Relaxed crystal structures

Y3IrO7 (Cmcm), relaxed in r2SCAN:
{"group": "Cmcm", "cell": {"a": 7.414, "b": 10.44, "c": 7.356}, "sites": [["Y", "4a", 0, 0, 0], ["Y", "8g", 0.2339, 0.2663, 0.25], ["Ir", "4b", 0, 0.5, 0], ["O", "4c", 0, 0.1365, 0.25], ["O", "4c", 0, 0.4286, 0.25], ["O", "4c", 0, 0.8685, 0.25], ["O", "16h", 0.1974, 0.3771, 0.5275]]}

Y3CoO6 (Cmc21), relaxed in r2SCAN:
{"group": "Cmc2_1", "cell": {"a": 8.845, "b": 11.072, "c": 5.407}, "sites": [["Y", "4a", 0, 0.1026, 0], ["Y", "8b", 0.1966, 0.3916, 0.0506], ["Co", "4a", 0, 0.3147, 0.5793], ["O", "4a", 0, 0.2838, 0.2494], ["O", "4a", 0, 0.4589, 0.7474], ["O", "8b", 0.1564, 0.2367, 0.7663], ["O", "8b", 0.1608, 0.017, 0.2768]]}

Y3VO6 (R-3), relaxed in r2SCAN:
{"group": "R-3", "cell": {"a": 9.381, "c": 10.68}, "sites": [["Y", "18f", 0.0428, 0.268, 0.2013], ["V", "3a", 0, 0, 0], ["V", "3b", 0, 0, 0.5], ["O", "18f", 0.0278, 0.1847, 0.8853], ["O", "18f", 0.0281, 0.2034, 0.4025]]}

Y3VO6 (Cmc21), relaxed in r2SCAN:
{"group": "Cmc2_1", "cell": {"a": 8.845, "b": 11.082, "c": 5.461}, "sites": [["Y", "4a", 0, 0.1023, 0], ["Y", "8b", 0.1934, 0.3948, 0.0455], ["V", "4a", 0, 0.3064, 0.5773], ["O", "4a", 0, 0.2846, 0.2335], ["O", "4a", 0, 0.4593, 0.7428], ["O", "8b", 0.1581, 0.2359, 0.7615], ["O", "8b", 0.1605, 0.0169, 0.2731]]}

Y3CoO6 (R-3), relaxed in r2SCAN:
{"group": "R-3", "cell": {"a": 9.297, "c": 10.385}, "sites": [["Y", "18f", 0.044, 0.2681, 0.1969], ["Co", "3a", 0, 0, 0], ["Co", "3b", 0, 0, 0.5], ["O", "18f", 0.0283, 0.184, 0.8926], ["O", "18f", 0.0302, 0.197, 0.4022]]}

Y3RhO6 (R-3), relaxed in r2SCAN:
{"group": "R-3", "cell": {"a": 9.461, "c": 10.568}, "sites": [["Y", "18f", 0.0439, 0.2668, 0.1981], ["Rh", "3a", 0, 0, 0], ["Rh", "3b", 0, 0, 0.5], ["O", "18f", 0.0291, 0.1886, 0.8851], ["O", "18f", 0.0297, 0.207, 0.4025]]}
